Relaxed structures from a DFT study of these cases:
- an O vacancy with added N near the interface of amorphous Al2O3 on amorphous InGaZn4O7
- an O vacancy near the interface of amorphous Al2O3 on amorphous InGaZn4O7

They can include metastable forms and reference structures, such as a clean host or a free molecule. Learned potentials proposed many of the starting structures, and made any amorphous part.

A periodic cell (Al52Ga11In11NO154Zn44, net moment 1 μB), relaxed in HSE06:
273
Lattice="11 0 0 0 11 0 0 0 25.5228" pbc="T T T"
Al 3.633 1.359 0.04
Zn 3.59 4.408 0.041
Zn 0.561 1.339 0.182
O 5.537 3.898 0.168
O 8.567 7.767 0.173
Al 10.702 4.594 0.339
Zn 2.246 6.99 0.37
Zn 10.525 7.916 0.406
Zn 5.099 8.645 0.375
Ga 6.659 0.51 0.499
O 7.015 9.741 0.575
In 7.58 5.832 0.665
O 3.212 8.851 0.775
Zn 8.628 2.307 1.418
O 3.005 5.622 1.422
O 6.021 7.208 1.425
O 3.966 1.874 1.697
O 10.437 1.556 1.823
O 6.882 1.37 2.105
O 7.771 3.991 2.057
O 10.874 4.483 2.12
O 0.877 7.606 2.076
In 7.75 8.457 2.109
In 5.721 3.197 2.265
Zn 4.469 6.526 2.377
Zn 1.372 5.705 2.563
O 8.677 6.596 2.555
Zn 2.363 8.909 2.611
Zn 10.714 10.896 2.798
O 9.531 9.358 2.949
Ga 3.051 0.96 3.036
O 1.675 10.688 3.026
Zn 0.336 2.793 3.149
O 4.865 4.872 3.304
Zn 10.477 7.677 3.501
In 8.933 4.822 3.634
O 3.79 7.913 3.612
O 6.954 9.575 3.637
O 4.404 0.009 3.815
Zn 6.31 0.639 3.844
O 2.176 2.446 3.788
O 5.543 2.536 4.357
O 1.953 5.459 4.437
Zn 5.276 8.943 4.428
In 3.432 3.855 4.632
Ga 8.634 9.993 4.6
O 10.196 3.386 4.677
O 10.258 0.147 4.782
Zn 5.745 5.71 4.831
O 0.906 8.357 4.829
O 9.951 6.297 5.021
Zn 2.599 7.309 5.06
Zn 0.988 10.297 5.208
O 7.569 5.006 5.271
O 7.662 0.415 5.353
O 6.332 7.362 5.552
Zn 4.246 0.482 5.694
In 0.376 4.823 5.721
O 8.899 8.614 5.801
Zn 9.397 1.547 5.918
Ga 8.101 6.838 5.903
O 4.638 4.627 6.081
O 2.399 0.22 6.169
In 6.435 3.21 6.186
O 5.048 9.74 6.184
O 1.794 3.586 6.646
In 10.733 7.91 6.561
O 3.224 7.726 6.832
Zn 6.599 10.808 6.892
O 5.352 1.455 6.999
Zn 1.504 1.657 6.99
O 8.169 2.45 7.151
Zn 5.298 8.127 7.216
O 0.537 6.144 7.415
O 0.733 9.463 7.416
Zn 2.774 9.598 7.421
O 10.683 1.475 7.559
O 8.7 6.846 7.72
Zn 4.683 5.118 7.964
O 6.247 4.033 8.197
Zn 2.31 6.783 8.216
O 6.705 9.643 8.423
Ga 1.973 3.819 8.503
O 5.586 6.76 8.527
Zn 4.236 1.175 8.563
Zn 9.687 2.833 8.551
Zn 0.003 10.817 8.566
O 2.529 2.083 8.806
Zn 6.989 2.366 8.832
Zn 7.299 5.579 8.877
Zn 10.239 5.694 8.946
O 3.801 10.301 8.927
O 3.098 5.122 9.073
In 8.243 8.471 9.054
O 0.413 3.974 9.436
O 8.805 4.429 9.398
O 9.469 10.05 9.601
O 5.678 1.365 9.923
O 2.363 7.701 9.857
O 8.579 1.984 10.078
Zn 5.678 10.234 10.093
O 1.109 10.934 10.177
O 10.474 7.084 10.269
O 7.512 7.062 10.379
Zn 5.488 7.277 10.385
In 2.806 9.588 10.678
Ga 8.543 0.29 10.757
In 2.105 1.663 10.88
Ga 1.113 7.192 11.068
Ga 8.436 3.629 11.165
Zn 3.468 5.06 11.202
O 4.735 8.851 11.234
Zn 10.746 9.772 11.22
O 3.641 3.144 11.284
O 6.608 3.858 11.318
O 7.19 10.289 11.343
Ga 5.37 2.45 11.392
Zn 0.387 4.381 11.38
Zn 8.952 6.937 11.671
O 3.222 0.245 11.902
O 9.607 4.944 11.902
O 4.905 6.142 11.921
O 1.168 8.753 12.023
O 9.809 0.21 12.091
O 1.714 5.722 12.08
O 0.75 2.639 12.183
O 9.384 8.555 12.683
O 8.607 2.536 12.814
Zn 6.366 5.229 12.772
Ga 10.26 1.732 12.92
O 5.374 1.632 13.039
Zn 4.749 7.875 12.982
Zn 7.765 9.6 13.059
Al 4.006 0.524 13.422
O 7.905 6.239 13.632
Zn 0.023 8.597 13.687
Zn 9.711 5.528 13.786
O 3.011 7.56 13.875
Al 2.087 6.061 14.026
Zn 1.665 2.665 14.14
O 6.317 8.346 14.128
Zn 4.555 3.04 14.197
O 2.81 4.399 14.226
O 0.272 6.648 14.288
O 4.229 9.992 14.347
N 6.467 4.163 14.432
O 0.113 1.417 14.465
O 3.17 1.59 14.479
Ga 8.069 3.125 14.514
O 7.265 10.609 14.666
O 9.793 3.887 14.756
O 1.238 9.701 14.783
Al 2.854 8.957 14.939
Al 7.544 7.349 14.999
Al 5.798 9.798 15.268
Al 0.381 0.079 15.533
O 9.039 7.876 15.833
O 7.96 1.925 15.92
Al 8.148 0.209 16.017
O 4.399 5.718 16.036
O 1.916 6.04 15.986
O 9.755 10.47 15.981
Al 3.02 4.468 16.113
Al 5.974 4.855 16.146
Al 0.296 6.738 16.122
O 1.434 3.349 16.208
O 4.688 3.278 16.157
Al 10.704 3.869 16.241
O 6.86 6.435 16.318
O 5.367 0.197 16.572
O 3.177 8.454 16.585
O 6.321 8.915 16.731
O 10.226 5.53 16.811
O 0.97 0.606 17.015
Al 9.757 8.996 16.959
Al 4.891 1.803 17.127
O 7.486 4.207 17.08
O 0.376 8.252 17.054
O 9.91 2.923 17.397
Al 3.528 6.506 17.41
Al 1.638 2.076 17.5
Al 8.014 2.567 17.64
Al 8.622 5.418 17.673
Al 6.439 7.492 17.842
Al 1.954 8.692 17.846
O 7.754 10.995 17.767
O 3.312 1.601 17.928
O 3.091 4.717 17.914
Al 6.088 10.259 17.989
O 6.196 2.376 18.242
O 5.033 6.578 18.461
O 2.429 7.212 18.622
O 7.787 6.63 18.658
O 9.515 9.429 18.679
O 2.231 10.082 18.844
O 1.141 2.958 18.943
O 5.997 8.848 19.113
Al 3.33 0.405 19.246
O 8.804 1.899 19.174
Al 10.229 3.084 19.19
O 9.185 4.588 19.219
Al 8.947 0.131 19.264
O 5.089 0.165 19.323
Al 2.53 4.189 19.48
Al 5.753 3.118 19.758
O 3.957 3.12 20.122
O 6.457 4.709 20.104
O 1.166 5.298 20.08
Al 5.205 5.953 20.101
Al 10.031 8.513 20.083
Al 8.182 5.652 20.23
O 0.76 8.43 20.152
O 10.693 0.259 20.276
Al 2.051 6.968 20.339
Al 1.202 10.167 20.427
O 9.377 7.004 20.514
O 3.585 5.594 20.646
Al 5.054 8.66 20.591
O 7.76 10.8 20.58
O 2.462 0.45 20.799
Al 6.11 0.355 20.855
O 10.589 3.024 20.991
O 3.328 8.343 20.986
O 5.91 2.073 21.171
O 5.87 7.177 21.21
Al 0.609 4.378 21.445
Al 10.773 1.413 21.698
O 9.545 9.205 21.663
O 5.3 10.011 21.669
Al 4.257 2.646 21.867
O 2.217 3.765 22.065
O 8.369 5.587 22.078
O 1.848 6.647 22.144
Al 9.05 7.327 22.222
Al 8.413 10.491 22.245
O 0.962 10.1 22.366
O 9.251 1.132 22.536
Al 3.301 5.346 22.519
Al 2.369 0.333 22.591
O 3.97 1.164 22.793
O 4.732 4.095 22.829
Al 2.992 8.076 22.754
O 6.855 0.327 23.019
O 1.089 1.622 22.962
O 10.8 4.837 22.967
O 7.642 7.968 23.014
Al 5.989 7.233 23.097
O 4.225 6.837 23.17
O 10.456 7.516 23.3
O 7.577 3.393 23.405
Al 8.977 4.598 23.359
Al 10.635 9.332 23.378
Al 5.083 10.582 23.393
O 3.27 9.857 23.488
Al 7.914 1.671 23.552
Al 0.837 6.369 23.661
Al 1.665 3.275 23.786
O 8.983 9.959 23.91
Al 6.062 4.231 24.006
O 2.292 5.105 24.094
O 5.761 8.879 24.096
O 6.546 5.896 24.226
O 1.95 7.882 24.221
Al 7.71 8.908 24.562
O 3.033 2.752 24.774
Al 2.136 9.585 25.005
O 5.059 0.42 25.09
O 0.404 3.174 25.1
O 9.089 4.751 25.135
O 0.316 9.559 25.086
O 8.029 1.488 25.274
O 0.357 6.159 25.423
O 2.191 0.332 25.505

A periodic cell (Al52Ga11In11NO154Zn44, charge -1), relaxed in HSE06:
273
Lattice="11 0 0 0 11 0 0 0 25.5228" pbc="T T T"
Al 3.616 1.351 0.02
Zn 3.559 4.394 0.037
Zn 0.554 1.342 0.191
O 5.51 3.886 0.165
O 8.558 7.76 0.165
Al 10.685 4.589 0.33
Zn 2.229 6.985 0.371
Zn 10.513 7.911 0.439
Zn 5.082 8.635 0.361
Ga 6.642 0.498 0.493
O 7.001 9.73 0.56
In 7.57 5.824 0.665
O 3.196 8.846 0.765
Zn 8.618 2.289 1.424
O 2.989 5.616 1.421
O 6.001 7.203 1.409
O 3.952 1.865 1.678
O 10.433 1.553 1.828
O 6.863 1.361 2.097
O 7.77 3.974 2.062
O 10.865 4.479 2.113
O 0.863 7.604 2.098
In 7.744 8.451 2.098
In 5.714 3.197 2.261
Zn 4.456 6.525 2.377
O 8.634 6.579 2.539
Zn 1.356 5.705 2.575
Zn 2.365 8.912 2.614
Zn 10.746 10.89 2.807
O 9.535 9.366 2.919
Ga 3.049 0.964 3.036
O 1.688 10.696 2.971
Zn 0.335 2.792 3.152
O 4.868 4.878 3.303
In 8.939 4.825 3.636
Zn 10.489 7.714 3.559
O 3.787 7.916 3.615
O 6.945 9.582 3.612
O 4.397 0.019 3.828
Zn 6.298 0.645 3.847
O 2.181 2.456 3.783
O 5.548 2.547 4.351
O 1.961 5.464 4.44
Zn 5.286 8.933 4.437
In 3.436 3.86 4.641
Ga 8.627 10.011 4.563
O 10.208 3.384 4.684
O 10.262 0.155 4.777
Zn 5.753 5.713 4.835
O 0.904 8.365 4.879
O 9.973 6.277 5.004
Zn 2.597 7.322 5.079
O 7.664 0.421 5.336
O 7.581 5.023 5.279
Zn 0.929 10.288 5.343
O 6.337 7.369 5.553
Zn 4.25 0.469 5.714
In 0.392 4.822 5.734
O 8.932 8.599 5.695
Zn 9.42 1.554 5.922
Ga 8.109 6.863 5.901
O 4.644 4.637 6.082
O 2.405 0.222 6.197
In 6.447 3.21 6.184
O 5.089 9.748 6.183
In 10.703 7.9 6.622
O 1.826 3.592 6.66
O 3.249 7.739 6.841
Zn 6.629 10.822 6.906
O 5.36 1.459 7
Zn 1.545 1.671 7.038
O 8.183 2.44 7.138
Zn 5.352 8.162 7.248
O 0.571 6.144 7.42
O 0.709 9.501 7.411
Zn 2.779 9.588 7.446
O 10.715 1.482 7.572
O 8.782 6.96 7.703
Zn 4.705 5.126 7.97
O 6.271 4.047 8.174
Zn 2.342 6.781 8.226
O 6.763 9.629 8.418
Zn 9.72 2.856 8.543
Ga 1.993 3.838 8.525
O 5.626 6.761 8.525
Zn 4.255 1.186 8.583
Zn 0.056 10.848 8.637
Zn 7.013 2.394 8.833
O 2.567 2.115 8.867
Zn 7.32 5.616 8.877
O 3.844 10.3 8.909
Zn 10.272 5.715 8.985
O 3.132 5.132 9.097
In 8.334 8.537 9.17
O 8.816 4.463 9.326
O 0.424 4.006 9.426
O 9.539 10.136 9.674
O 2.339 7.766 9.824
O 5.712 1.378 9.92
O 8.594 2.033 10.066
Zn 5.723 10.252 10.092
O 1.188 10.966 10.234
O 10.466 7.13 10.28
O 7.563 7.079 10.398
Zn 5.55 7.282 10.391
In 2.866 9.612 10.688
Ga 8.605 0.372 10.828
In 2.164 1.689 10.972
Ga 8.446 3.662 11.127
Ga 1.112 7.261 11.066
Zn 3.5 5.081 11.248
O 4.783 8.851 11.231
O 6.624 3.885 11.258
O 7.261 10.287 11.306
Ga 5.442 2.45 11.408
O 3.728 3.159 11.41
Zn 0.435 4.401 11.4
Zn 10.809 9.959 11.396
O 3.468 0.298 11.817
O 9.625 4.926 11.836
Zn 8.984 6.956 11.755
O 4.962 6.155 11.903
O 1.736 5.773 12.045
O 1.23 8.809 12.044
O 9.838 0.427 12.166
O 0.763 2.66 12.159
O 9.445 8.675 12.634
Zn 6.424 5.235 12.814
O 8.498 2.61 12.855
O 5.733 1.486 13.028
Zn 4.748 7.833 12.974
Zn 7.769 9.582 13.034
Ga 10.223 1.98 13.127
Al 4.184 0.551 13.384
O 8.047 6.291 13.579
Zn 0.045 8.579 13.694
Zn 9.65 5.267 13.799
O 3.027 7.542 13.894
Ga 7.122 2.498 14.107
Zn 4.373 3.326 14.116
Al 2.023 6.084 14.066
O 6.334 8.309 14.114
O 3.279 1.723 14.228
Zn 1.622 2.696 14.157
O 0.245 6.676 14.248
N 6.152 4.07 14.31
O 2.712 4.446 14.263
O 4.237 10.005 14.334
O 0.25 1.258 14.416
O 10.537 3.736 14.402
O 7.24 10.583 14.638
O 1.25 9.638 14.845
Al 2.873 8.941 14.943
Al 7.58 7.308 14.967
Al 5.788 9.752 15.254
Al 0.388 0.016 15.563
O 7.837 1.877 15.767
O 9.029 7.865 15.85
Al 8.138 0.18 15.986
Al 5.904 4.777 16.028
O 1.835 6.033 16.026
O 9.739 10.446 15.976
Al 10.766 3.794 16.115
O 4.356 5.715 16.055
Al 0.196 6.717 16.068
Al 2.984 4.436 16.181
O 1.494 3.273 16.283
O 4.515 3.258 16.254
O 6.879 6.368 16.267
O 5.328 0.17 16.562
O 10.088 5.439 16.585
O 3.179 8.448 16.595
O 6.293 8.881 16.713
O 7.378 4.148 17.018
Al 9.736 8.984 16.972
O 0.929 0.551 17.064
Al 4.827 1.782 17.13
O 0.327 8.199 17.076
O 9.866 2.889 17.252
Al 3.495 6.5 17.426
Al 1.617 2.017 17.549
Al 7.97 2.539 17.506
Al 8.506 5.395 17.521
O 7.736 10.967 17.727
Al 6.412 7.457 17.809
Al 1.919 8.669 17.821
O 3.275 1.526 17.973
O 3.045 4.757 17.969
Al 6.068 10.235 17.969
O 6.173 2.304 18.221
O 5.005 6.589 18.469
O 7.766 6.607 18.599
O 2.408 7.224 18.638
O 9.5 9.434 18.68
O 2.187 10.036 18.857
O 1.09 2.947 18.952
O 8.794 1.89 19.07
Al 10.187 3.088 19.094
O 9.162 4.587 19.089
O 6.016 8.829 19.102
Al 8.931 0.133 19.23
O 5.067 0.109 19.326
Al 3.31 0.327 19.26
Al 2.502 4.192 19.511
Al 5.74 3.095 19.712
O 3.946 3.113 20.118
O 6.443 4.688 20.064
O 1.128 5.309 20.083
Al 8.182 5.627 20.147
Al 5.186 5.929 20.09
Al 10.004 8.504 20.074
O 0.725 8.412 20.191
O 10.671 0.255 20.278
Al 2.021 6.97 20.34
Al 1.168 10.147 20.44
O 9.341 6.994 20.475
Al 5.053 8.638 20.572
O 7.758 10.819 20.561
O 3.566 5.579 20.651
Al 6.098 0.335 20.833
O 2.444 0.411 20.805
O 10.508 3.04 20.945
O 3.325 8.332 20.985
O 5.905 2.056 21.14
O 5.853 7.151 21.204
Al 0.551 4.369 21.422
Al 10.737 1.439 21.665
O 9.509 9.188 21.651
O 5.31 9.986 21.661
Al 4.274 2.624 21.845
O 2.168 3.774 22.04
O 8.364 5.549 22.024
O 1.837 6.645 22.145
Al 9.025 7.297 22.192
Al 8.406 10.496 22.228
O 0.941 10.083 22.382
O 9.234 1.135 22.531
Al 3.274 5.333 22.507
Al 2.343 0.325 22.593
Al 2.985 8.063 22.749
O 3.958 1.15 22.777
O 4.709 4.073 22.823
O 1.061 1.629 22.925
O 6.842 0.32 23.011
O 10.775 4.821 22.965
O 7.632 7.927 23.015
Al 5.974 7.21 23.085
O 4.212 6.816 23.173
Al 8.946 4.59 23.342
O 10.434 7.495 23.273
O 7.55 3.38 23.404
Al 10.611 9.308 23.375
Al 5.072 10.565 23.378
O 3.262 9.841 23.478
Al 7.898 1.661 23.552
Al 0.818 6.361 23.653
Al 1.637 3.272 23.762
O 8.963 9.948 23.894
Al 6.036 4.216 24.004
O 2.269 5.092 24.086
O 5.752 8.863 24.083
O 6.537 5.873 24.216
O 1.938 7.87 24.217
Al 7.697 8.89 24.547
O 3.006 2.743 24.755
Al 2.115 9.572 24.99
O 5.045 0.411 25.076
O 0.387 3.167 25.092
O 9.072 4.745 25.122
O 0.295 9.533 25.086
O 8.017 1.477 25.274
O 0.34 6.158 25.42
O 2.17 0.328 25.453

A periodic cell (Al52Ga11In11NO154Zn44, charge -1), relaxed in HSE06:
273
Lattice="11 0 0 0 11 0 0 0 25.5228" pbc="T T T"
Al 3.63 1.361 0.026
Zn 3.585 4.415 0.043
Zn 0.558 1.341 0.186
O 5.535 3.908 0.171
O 8.559 7.761 0.169
Al 10.696 4.596 0.341
Zn 2.232 6.998 0.381
Zn 10.515 7.916 0.429
Zn 5.089 8.641 0.371
Ga 6.655 0.507 0.502
O 7.011 9.739 0.572
In 7.571 5.826 0.668
O 3.205 8.854 0.774
Zn 8.623 2.301 1.429
O 2.995 5.625 1.424
O 6.008 7.205 1.42
O 3.96 1.874 1.685
O 10.432 1.553 1.821
O 6.875 1.367 2.107
O 7.766 3.985 2.062
O 10.867 4.483 2.122
O 0.868 7.605 2.085
In 7.742 8.451 2.103
In 5.713 3.199 2.268
Zn 4.46 6.525 2.383
O 8.656 6.588 2.547
Zn 1.363 5.706 2.572
Zn 2.358 8.915 2.617
Zn 10.73 10.888 2.799
O 9.526 9.36 2.924
Ga 3.042 0.962 3.026
O 1.676 10.698 2.964
Zn 0.329 2.788 3.147
O 4.854 4.873 3.309
Zn 10.469 7.687 3.523
In 8.926 4.822 3.639
O 3.779 7.913 3.612
O 6.939 9.575 3.621
O 4.393 0.012 3.808
Zn 6.293 0.643 3.848
O 2.171 2.45 3.778
O 5.546 2.542 4.348
O 1.949 5.459 4.438
Zn 5.277 8.926 4.436
In 3.418 3.852 4.648
Ga 8.62 9.999 4.574
O 10.186 3.371 4.674
O 10.244 0.147 4.767
Zn 5.729 5.706 4.843
O 0.884 8.345 4.844
O 9.956 6.271 5.007
Zn 2.582 7.316 5.065
O 7.654 0.413 5.344
O 7.561 5.018 5.274
Zn 0.913 10.267 5.311
O 6.31 7.362 5.559
Zn 4.226 0.461 5.691
In 0.372 4.81 5.721
O 8.899 8.591 5.724
Zn 9.394 1.559 5.905
Ga 8.079 6.845 5.904
O 4.634 4.618 6.089
O 2.383 0.207 6.165
In 6.428 3.202 6.189
O 5.051 9.739 6.176
O 1.809 3.582 6.628
In 10.691 7.875 6.588
O 3.222 7.734 6.828
Zn 6.594 10.81 6.892
O 5.338 1.45 6.973
Zn 1.515 1.657 6.992
O 8.167 2.449 7.141
Zn 5.311 8.149 7.251
O 0.536 6.122 7.415
O 0.689 9.48 7.364
Zn 2.754 9.587 7.431
O 10.684 1.484 7.534
O 8.738 6.902 7.703
Zn 4.684 5.106 7.982
O 6.252 4.03 8.191
Zn 2.325 6.752 8.199
O 6.698 9.607 8.398
Zn 9.701 2.841 8.549
Ga 1.98 3.82 8.496
O 5.588 6.75 8.535
Zn 4.244 1.171 8.556
Zn 10.995 10.829 8.555
O 2.534 2.08 8.787
Zn 7.01 2.38 8.842
Zn 7.289 5.576 8.912
O 3.804 10.295 8.911
Zn 10.234 5.699 8.967
O 3.096 5.12 9.068
In 8.253 8.487 9.111
O 0.409 3.963 9.412
O 8.803 4.434 9.384
O 9.48 10.076 9.586
O 2.306 7.736 9.796
O 5.7 1.339 9.887
O 8.591 1.994 10.07
Zn 5.694 10.227 10.092
O 1.112 10.925 10.141
O 10.442 7.102 10.275
O 7.515 7.052 10.384
Zn 5.492 7.248 10.407
In 2.805 9.574 10.661
Ga 8.574 0.309 10.767
In 2.102 1.651 10.861
Ga 1.102 7.198 11.043
Ga 8.445 3.631 11.18
O 4.738 8.843 11.226
Zn 10.751 9.78 11.238
O 3.673 3.103 11.26
O 6.615 3.845 11.297
O 7.252 10.225 11.288
Ga 5.407 2.414 11.385
Zn 0.407 4.388 11.366
Zn 3.489 5.005 11.355
Zn 8.923 6.966 11.735
O 3.155 0.21 11.901
O 9.631 4.931 11.89
O 4.94 6.131 11.952
O 1.19 8.747 12.014
O 9.861 0.271 12.071
O 1.716 5.741 12.051
O 0.786 2.655 12.158
O 9.434 8.651 12.638
O 8.631 2.536 12.816
O 5.495 1.393 12.898
Ga 10.301 1.78 12.939
Zn 6.39 5.203 12.86
Zn 4.756 7.861 12.993
Zn 7.77 9.617 13.058
Al 4.045 0.482 13.352
O 8.013 6.369 13.561
Zn 0.045 8.607 13.683
Zn 9.729 5.504 13.786
O 3.012 7.572 13.883
Zn 1.785 2.69 14.102
Al 2.068 6.093 14.076
O 6.327 8.357 14.122
O 2.704 4.45 14.241
Zn 4.941 2.821 14.289
O 0.277 6.666 14.315
O 4.234 9.988 14.339
O 0.22 1.437 14.444
O 3.333 1.652 14.391
N 6.43 4.074 14.411
Ga 8.038 3.145 14.507
O 7.274 10.603 14.68
O 9.804 3.869 14.752
O 1.246 9.714 14.784
Al 2.859 8.973 14.939
Al 7.578 7.365 14.976
Al 5.796 9.799 15.264
Al 0.403 0.101 15.529
O 7.992 1.923 15.93
O 9.037 7.92 15.85
Al 8.157 0.214 16.024
O 4.41 5.708 16.027
O 1.939 6.099 16.047
O 9.775 10.504 15.983
Al 3.066 4.417 16.096
Al 5.986 4.833 16.064
O 1.449 3.342 16.236
Al 10.724 3.866 16.23
Al 0.303 6.752 16.15
O 4.606 3.255 16.251
O 6.897 6.423 16.286
O 5.364 0.205 16.584
O 3.188 8.502 16.587
O 6.284 8.903 16.725
O 10.219 5.534 16.799
O 0.993 0.604 17.02
Al 9.77 9.029 16.965
O 7.475 4.199 17.076
O 0.377 8.272 17.071
Al 4.874 1.798 17.185
O 9.928 2.934 17.4
Al 3.492 6.478 17.391
Al 1.638 2.081 17.523
Al 8.024 2.576 17.633
Al 8.601 5.426 17.641
Al 6.422 7.473 17.813
Al 1.966 8.706 17.837
O 7.756 10.962 17.768
O 3.075 4.723 17.922
O 3.296 1.582 17.98
Al 6.081 10.242 17.982
O 6.214 2.353 18.273
O 5.014 6.58 18.449
O 7.769 6.627 18.648
O 2.43 7.229 18.626
O 9.536 9.444 18.691
O 2.21 10.073 18.873
O 1.139 2.957 18.974
O 6.003 8.84 19.114
O 8.816 1.893 19.164
Al 10.228 3.096 19.187
O 9.174 4.593 19.205
O 5.08 0.147 19.33
Al 8.944 0.13 19.262
Al 3.318 0.382 19.272
Al 2.528 4.195 19.482
Al 5.757 3.122 19.767
O 3.962 3.13 20.135
O 6.452 4.714 20.11
O 1.16 5.307 20.085
Al 5.197 5.957 20.084
Al 10.032 8.516 20.089
Al 8.172 5.656 20.214
O 0.755 8.423 20.196
O 10.697 0.26 20.3
Al 2.049 6.975 20.338
O 9.358 7.014 20.506
Al 1.196 10.16 20.454
O 3.582 5.599 20.65
Al 5.057 8.66 20.587
O 7.762 10.808 20.587
O 2.463 0.436 20.828
Al 6.107 0.352 20.843
O 10.568 3.037 20.998
O 3.331 8.346 20.993
O 5.907 2.067 21.18
O 5.864 7.173 21.209
Al 0.604 4.382 21.444
Al 10.765 1.427 21.702
O 9.54 9.207 21.671
O 5.308 10.01 21.671
Al 4.257 2.644 21.871
O 2.211 3.77 22.067
O 8.372 5.584 22.071
O 1.849 6.647 22.148
Al 9.044 7.326 22.218
Al 8.413 10.496 22.251
O 0.96 10.097 22.397
O 9.247 1.137 22.547
Al 3.297 5.348 22.517
Al 2.362 0.335 22.616
O 3.967 1.167 22.809
O 4.727 4.094 22.834
Al 2.993 8.075 22.757
O 6.856 0.323 23.034
O 1.081 1.632 22.964
O 10.8 4.837 22.973
O 7.638 7.967 23.012
Al 5.986 7.231 23.091
O 4.224 6.834 23.177
O 10.45 7.511 23.299
O 7.572 3.394 23.407
Al 8.974 4.6 23.357
Al 10.628 9.325 23.39
Al 5.084 10.579 23.393
O 3.277 9.849 23.49
Al 7.908 1.672 23.559
Al 0.835 6.371 23.663
Al 1.659 3.284 23.788
O 8.98 9.957 23.917
Al 6.058 4.234 24.006
O 2.288 5.109 24.097
O 5.76 8.874 24.096
O 6.547 5.896 24.221
O 1.947 7.881 24.222
Al 7.704 8.905 24.56
O 3.029 2.762 24.774
Al 2.13 9.582 25.001
O 5.056 0.416 25.092
O 0.402 3.177 25.106
O 9.084 4.75 25.134
O 0.31 9.548 25.1
O 8.023 1.491 25.28
O 0.349 6.162 25.426
O 2.185 0.339 25.46
